Relaxed structures: Fm-3m LiCl(100) on P63/m LaBr3(10-11)

10 cells of LiCl(100) on 2 of LaBr3(10-11), with [01-3] along [1-210]; the film is strained by +2.7% and −0.8% in the plane and −0.4% along its normal. The learned potential PET-MAD placed the film on the substrate, for up to three pairs of terminations. DFT then relaxed up to 6 Å on each side of the interface, with the rest of the substrate held and the rest of the film rigid, and the same atoms of each slab alone.

The interface (60 Br, 80 Cl, 20 La and 80 Li atoms), relaxed in r2SCAN+rVV10:
240
Lattice="7.973 0 0 0 16.5002 0 0 0 53.76" pbc="T T F"
Br 2.148 4.457 7.458
Br 6.135 12.707 7.458
Br 0.496 0.732 7.572
Br 4.482 8.982 7.572
Br 6.814 5.677 8.138
Br 2.827 13.927 8.138
La 4.009 6.221 8.977
La 0.023 14.471 8.977
La 0.025 3.104 9.425
La 4.012 11.354 9.425
Br 4.858 3.247 9.676
Br 0.872 11.497 9.676
Br 6.678 0.307 10.473
Br 2.692 8.557 10.473
Br 1.845 5.114 10.924
Br 5.831 13.364 10.924
Br 2.068 1.53 11.152
Br 6.054 9.78 11.152
Br 5.299 6.289 11.696
Br 1.312 14.539 11.696
Br 7.13 3.329 12.419
Br 3.144 11.579 12.419
La 3.988 3.618 12.624
La 0.001 11.868 12.624
La 0 0.472 13.244
La 3.987 8.722 13.244
Br 4.833 0.77 13.439
Br 0.847 9.02 13.439
Br 2.725 6.058 14.2
Br 6.712 14.308 14.2
Br 1.878 2.598 14.635
Br 5.865 10.848 14.635
Br 6.095 7.286 15.003
Br 2.108 15.536 15.003
Br 5.248 3.826 15.438
Br 1.261 12.076 15.438
Br 7.126 0.864 16.198
Br 3.139 9.114 16.198
La 3.987 1.163 16.393
La 0 9.413 16.393
La 3.987 6.251 17.023
La 0 14.501 17.023
Br 0.847 6.549 17.218
Br 4.833 14.799 17.218
Br 2.725 3.587 17.979
Br 6.712 11.837 17.979
Br 1.878 0.127 18.414
Br 5.865 8.377 18.414
Br 6.095 4.815 18.782
Br 2.108 13.065 18.782
Br 5.248 1.355 19.217
Br 1.261 9.605 19.217
Br 3.139 6.643 19.977
Br 7.126 14.893 19.977
La 0 6.941 20.172
La 3.987 15.192 20.172
La 3.978 3.764 20.819
La 0.012 12.058 20.794
Br 0.827 4.053 20.936
Br 4.847 12.337 20.969
Br 6.649 9.385 21.682
Br 2.706 1.107 21.829
Br 5.874 5.896 22.235
Br 1.908 14.127 22.212
Br 2.161 10.556 22.428
Br 6.107 2.267 22.557
Br 1.346 7.15 22.869
Br 5.26 15.373 23.032
Br 3.056 4.191 23.726
Br 7.141 12.441 23.756
La 7.957 4.36 23.889
La 3.992 12.561 23.915
La 7.954 9.449 24.377
La 3.953 1.285 24.712
Br 5.137 9.938 25.107
Br 1.085 1.816 25.349
Br 7.452 6.755 25.673
Br 3.107 14.835 25.658
Br 5.74 3.532 25.757
Br 1.898 11.074 25.858
Cl 4.164 1.11 27.639
Cl 2.614 4.535 28.411
Li 3.405 15.122 28.398
Li 1.72 2.075 28.465
Li 5.115 3.903 28.481
Cl 7.383 11.117 28.529
Cl 5.848 14.405 28.45
Cl 1.026 16.066 28.52
Li 6.722 0.381 28.624
Cl 7.398 2.841 28.642
Cl 1.062 7.899 28.593
Cl 4.235 9.484 28.623
Li 1.877 10.373 28.634
Li 0.271 5.499 28.67
Cl 5.801 6.229 28.66
Li 3.44 7.07 28.716
Li 5.037 11.931 28.744
Cl 2.661 12.791 28.694
Li 0.251 13.597 28.671
Li 6.594 8.682 28.758
Cl 1.889 2.034 31.016
Cl 4.988 3.655 31.038
Li 2.634 4.512 30.979
Li 5.815 14.443 31.008
Cl 3.46 15.329 31.035
Li 1.07 16.085 31.003
Cl 6.572 0.412 31.055
Li 7.421 2.897 31.056
Cl 0.251 5.349 31.104
Li 5.817 6.178 31.102
Cl 3.416 6.989 31.132
Li 1.053 7.878 31.09
Li 4.217 9.492 31.091
Cl 1.832 10.324 31.128
Li 7.432 11.141 31.073
Cl 5.047 11.979 31.142
Li 2.642 12.813 31.111
Cl 0.234 13.631 31.109
Li 4.218 1.232 31.246
Cl 6.625 8.67 31.151
Li 6.621 0.415 33.624
Cl 4.229 1.24 33.624
Li 1.837 2.065 33.624
Cl 7.418 2.89 33.624
Li 5.027 3.715 33.624
Cl 2.635 4.54 33.624
Li 0.243 5.365 33.624
Cl 5.824 6.19 33.624
Li 3.432 7.015 33.624
Cl 1.04 7.84 33.624
Li 6.621 8.665 33.624
Cl 4.229 9.49 33.624
Li 1.837 10.315 33.624
Cl 7.418 11.14 33.624
Li 5.027 11.965 33.624
Cl 2.635 12.79 33.624
Li 0.243 13.615 33.624
Cl 5.824 14.44 33.624
Li 3.432 15.265 33.624
Cl 1.04 16.09 33.624
Cl 6.621 0.415 36.156
Li 4.229 1.24 36.156
Cl 1.837 2.065 36.156
Li 7.418 2.89 36.156
Cl 5.027 3.715 36.156
Li 2.635 4.54 36.156
Cl 0.243 5.365 36.156
Li 5.824 6.19 36.156
Cl 3.432 7.015 36.156
Li 1.04 7.84 36.156
Cl 6.621 8.665 36.156
Li 4.229 9.49 36.156
Cl 1.837 10.315 36.156
Li 7.418 11.14 36.156
Cl 5.027 11.965 36.156
Li 2.635 12.79 36.156
Cl 0.243 13.615 36.156
Li 5.824 14.44 36.156
Cl 3.432 15.265 36.156
Li 1.04 16.09 36.156
Li 6.621 0.415 38.687
Cl 4.229 1.24 38.687
Li 1.837 2.065 38.687
Cl 7.418 2.89 38.687
Li 5.027 3.715 38.687
Cl 2.635 4.54 38.687
Li 0.243 5.365 38.687
Cl 5.824 6.19 38.687
Li 3.432 7.015 38.687
Cl 1.04 7.84 38.687
Li 6.621 8.665 38.687
Cl 4.229 9.49 38.687
Li 1.837 10.315 38.687
Cl 7.418 11.14 38.687
Li 5.027 11.965 38.687
Cl 2.635 12.79 38.687
Li 0.243 13.615 38.687
Cl 5.824 14.44 38.687
Li 3.432 15.265 38.687
Cl 1.04 16.09 38.687
Cl 6.621 0.415 41.219
Li 4.229 1.24 41.219
Cl 1.837 2.065 41.219
Li 7.418 2.89 41.219
Cl 5.027 3.715 41.219
Li 2.635 4.54 41.219
Cl 0.243 5.365 41.219
Li 5.824 6.19 41.219
Cl 3.432 7.015 41.219
Li 1.04 7.84 41.219
Cl 6.621 8.665 41.219
Li 4.229 9.49 41.219
Cl 1.837 10.315 41.219
Li 7.418 11.14 41.219
Cl 5.027 11.965 41.219
Li 2.635 12.79 41.219
Cl 0.243 13.615 41.219
Li 5.824 14.44 41.219
Cl 3.432 15.265 41.219
Li 1.04 16.09 41.219
Cl 4.229 1.24 43.723
Cl 7.418 2.89 43.723
Cl 2.634 4.54 43.723
Cl 5.823 6.191 43.723
Cl 1.039 7.841 43.723
Cl 4.229 9.491 43.723
Cl 7.418 11.14 43.723
Cl 2.634 12.791 43.723
Cl 5.823 14.441 43.723
Cl 1.039 16.091 43.723
Li 6.629 0.406 43.788
Li 1.845 2.056 43.788
Li 5.035 3.706 43.788
Li 0.251 5.356 43.788
Li 3.44 7.006 43.788
Li 6.629 8.656 43.788
Li 1.845 10.306 43.788
Li 5.035 11.956 43.788
Li 0.251 13.606 43.788
Li 3.44 15.257 43.788
Li 4.231 1.233 46.142
Li 7.42 2.883 46.142
Li 2.636 4.533 46.142
Li 5.826 6.183 46.142
Li 1.042 7.833 46.142
Li 4.231 9.483 46.142
Li 7.42 11.133 46.142
Li 2.636 12.783 46.142
Li 5.826 14.433 46.142
Li 1.042 16.083 46.142
Cl 6.623 0.414 46.318
Cl 1.839 2.064 46.318
Cl 5.028 3.714 46.318
Cl 0.244 5.364 46.318
Cl 3.433 7.014 46.318
Cl 6.623 8.664 46.318
Cl 1.839 10.314 46.318
Cl 5.028 11.964 46.318
Cl 0.244 13.614 46.318
Cl 3.433 15.264 46.318

The strained slab of Fm-3m LiCl(100) alone (80 Cl and 80 Li atoms), relaxed in r2SCAN+rVV10:
160
Lattice="7.973 0 0 0 16.5002 0 0 0 32" pbc="T T F"
Cl 4.228 1.238 7.109
Cl 7.416 2.884 7.105
Cl 2.634 4.537 7.106
Cl 5.824 6.187 7.103
Cl 1.039 7.834 7.103
Cl 4.229 9.487 7.102
Cl 7.419 11.136 7.103
Cl 2.634 12.787 7.103
Cl 5.824 14.435 7.105
Cl 1.041 16.088 7.105
Li 6.628 0.439 7.288
Li 1.844 2.073 7.288
Li 5.033 3.731 7.289
Li 0.256 5.396 7.287
Li 3.441 7.025 7.287
Li 6.623 8.684 7.286
Li 1.843 10.33 7.287
Li 5.033 11.977 7.287
Li 0.245 13.632 7.287
Li 3.441 15.276 7.289
Li 4.232 1.242 9.627
Li 7.422 2.894 9.619
Li 2.636 4.54 9.625
Li 5.827 6.19 9.625
Li 1.043 7.845 9.627
Li 4.231 9.491 9.627
Li 7.42 11.142 9.626
Li 2.638 12.794 9.623
Li 5.828 14.444 9.625
Li 1.043 16.093 9.625
Cl 6.622 0.413 9.698
Cl 1.838 2.064 9.698
Cl 5.027 3.715 9.698
Cl 0.243 5.364 9.697
Cl 3.433 7.014 9.697
Cl 6.622 8.664 9.697
Cl 1.838 10.312 9.697
Cl 5.027 11.963 9.697
Cl 0.244 13.613 9.697
Cl 3.432 15.262 9.698
Li 6.622 0.416 12.204
Cl 4.23 1.241 12.204
Li 1.839 2.066 12.204
Cl 7.42 2.891 12.204
Li 5.028 3.716 12.204
Cl 2.636 4.541 12.204
Li 0.244 5.366 12.204
Cl 5.825 6.191 12.204
Li 3.433 7.016 12.204
Cl 1.041 7.841 12.204
Li 6.622 8.666 12.204
Cl 4.23 9.491 12.204
Li 1.839 10.316 12.204
Cl 7.42 11.141 12.204
Li 5.028 11.966 12.204
Cl 2.636 12.791 12.204
Li 0.244 13.616 12.204
Cl 5.825 14.441 12.204
Li 3.433 15.266 12.204
Cl 1.041 16.091 12.204
Cl 6.622 0.416 14.735
Li 4.23 1.241 14.735
Cl 1.839 2.066 14.735
Li 7.42 2.891 14.735
Cl 5.028 3.716 14.735
Li 2.636 4.541 14.735
Cl 0.244 5.366 14.735
Li 5.825 6.191 14.735
Cl 3.433 7.016 14.735
Li 1.041 7.841 14.735
Cl 6.622 8.666 14.735
Li 4.23 9.491 14.735
Cl 1.839 10.316 14.735
Li 7.42 11.141 14.735
Cl 5.028 11.966 14.735
Li 2.636 12.791 14.735
Cl 0.244 13.616 14.735
Li 5.825 14.441 14.735
Cl 3.433 15.266 14.735
Li 1.041 16.091 14.735
Li 6.622 0.416 17.267
Cl 4.23 1.241 17.267
Li 1.839 2.066 17.267
Cl 7.42 2.891 17.267
Li 5.028 3.716 17.267
Cl 2.636 4.541 17.267
Li 0.244 5.366 17.267
Cl 5.825 6.191 17.267
Li 3.433 7.016 17.267
Cl 1.041 7.841 17.267
Li 6.622 8.666 17.267
Cl 4.23 9.491 17.267
Li 1.839 10.316 17.267
Cl 7.42 11.141 17.267
Li 5.028 11.966 17.267
Cl 2.636 12.791 17.267
Li 0.244 13.616 17.267
Cl 5.825 14.441 17.267
Li 3.433 15.266 17.267
Cl 1.041 16.091 17.267
Cl 6.622 0.416 19.799
Li 4.23 1.241 19.799
Cl 1.839 2.066 19.799
Li 7.42 2.891 19.799
Cl 5.028 3.716 19.799
Li 2.636 4.541 19.799
Cl 0.244 5.366 19.799
Li 5.825 6.191 19.799
Cl 3.433 7.016 19.799
Li 1.041 7.841 19.799
Cl 6.622 8.666 19.799
Li 4.23 9.491 19.799
Cl 1.839 10.316 19.799
Li 7.42 11.141 19.799
Cl 5.028 11.966 19.799
Li 2.636 12.791 19.799
Cl 0.244 13.616 19.799
Li 5.825 14.441 19.799
Cl 3.433 15.266 19.799
Li 1.041 16.091 19.799
Cl 4.23 1.242 22.303
Cl 7.419 2.892 22.303
Cl 2.635 4.542 22.303
Cl 5.824 6.192 22.303
Cl 1.04 7.842 22.303
Cl 4.23 9.492 22.303
Cl 7.419 11.142 22.303
Cl 2.635 12.792 22.303
Cl 5.824 14.442 22.303
Cl 1.04 16.092 22.303
Li 6.63 0.407 22.368
Li 1.847 2.057 22.368
Li 5.036 3.707 22.368
Li 0.252 5.357 22.368
Li 3.441 7.008 22.368
Li 6.63 8.658 22.368
Li 1.847 10.307 22.368
Li 5.036 11.957 22.368
Li 0.252 13.607 22.368
Li 3.441 15.258 22.368
Li 4.232 1.234 24.722
Li 7.422 2.884 24.722
Li 2.638 4.534 24.722
Li 5.827 6.184 24.722
Li 1.043 7.834 24.722
Li 4.232 9.484 24.722
Li 7.422 11.134 24.722
Li 2.638 12.784 24.722
Li 5.827 14.434 24.722
Li 1.043 16.084 24.722
Cl 6.624 0.415 24.898
Cl 1.84 2.065 24.898
Cl 5.029 3.715 24.898
Cl 0.246 5.365 24.898
Cl 3.435 7.015 24.898
Cl 6.624 8.665 24.898
Cl 1.84 10.315 24.898
Cl 5.029 11.965 24.898
Cl 0.246 13.615 24.898
Cl 3.435 15.265 24.898
